Relaxed crystal structures

Nb2S (P4/nmm), relaxed in r2SCAN+D4:
{"group": "P4/nmm", "origin": 2, "cell": {"a": 3.338, "c": 9.315}, "sites": [["Nb", "2c", 0.25, 0.25, 0.0825], ["Nb", "2c", 0.25, 0.25, 0.7312], ["S", "2c", 0.25, 0.25, 0.3676]]}

Nb5S2 (I4/mmm), relaxed in r2SCAN+D4:
{"group": "I4/mmm", "cell": {"a": 3.317, "c": 21.921}, "sites": [["Nb", "2a", 0, 0, 0], ["Nb", "4e", 0, 0, 0.4262], ["Nb", "4e", 0, 0, 0.1542], ["S", "4e", 0, 0, 0.3035]]}

Nb4S (P4/nmm), relaxed in r2SCAN+D4:
{"group": "P4/nmm", "origin": 2, "cell": {"a": 3.308, "c": 16.002}, "sites": [["Nb", "2c", 0.25, 0.25, 0.0512], ["Nb", "2c", 0.25, 0.25, 0.8449], ["Nb", "2c", 0.25, 0.25, 0.256], ["Nb", "2c", 0.25, 0.25, 0.6356], ["S", "2c", 0.25, 0.25, 0.4238]]}

Nb7S2 (I4/mmm), relaxed in r2SCAN+D4:
{"group": "I4/mmm", "cell": {"a": 3.313, "c": 28.561}, "sites": [["Nb", "2a", 0, 0, 0], ["Nb", "4e", 0, 0, 0.4416], ["Nb", "4e", 0, 0, 0.1144], ["Nb", "4e", 0, 0, 0.3244], ["S", "4e", 0, 0, 0.2084]]}

Nb2S5 (P321), relaxed in r2SCAN+D4:
{"group": "P321", "cell": {"a": 6.58, "c": 5.88}, "sites": [["Nb", "2d", "1/3", "2/3", 0.1119], ["S", "2d", "1/3", "2/3", 0.4763], ["S", "3e", 0.3168, 0, 0]]}

Nb2S (C2/m), relaxed in r2SCAN+D4:
{"group": "C2/m", "cell": {"a": 13.723, "b": 3.36, "c": 9.136, "beta": 93.23}, "sites": [["Nb", "4i", 0.0809, 0, 0.3889], ["Nb", "4i", 0.211, 0, 0.1192], ["Nb", "4i", 0.2594, 0, 0.6232], ["Nb", "4i", 0.4111, 0, 0.3439], ["S", "4i", 0.1503, 0, 0.857], ["S", "4i", 0.4231, 0, 0.8132]]}

Nb2S (P63/mmc), relaxed in r2SCAN+D4:
{"group": "P6_3/mmc", "cell": {"a": 3.155, "c": 11.666}, "sites": [["Nb", "4f", "1/3", "2/3", 0.1042], ["S", "2b", 0, 0, 0.25]]}

Nb2S (Cmcm), relaxed in r2SCAN+D4:
{"group": "Cmcm", "cell": {"a": 3.308, "b": 5.276, "c": 11.452}, "sites": [["Nb", "8f", 0, 0.2443, 0.0991], ["S", "4c", 0, 0.9023, 0.25]]}

Nb2S (Fmm2), relaxed in r2SCAN+D4:
{"group": "Fmm2", "cell": {"a": 3.314, "b": 11.41, "c": 5.289}, "sites": [["Nb", "8c", 0, 0.1509, 0], ["S", "4a", 0, 0, 0.3409]]}
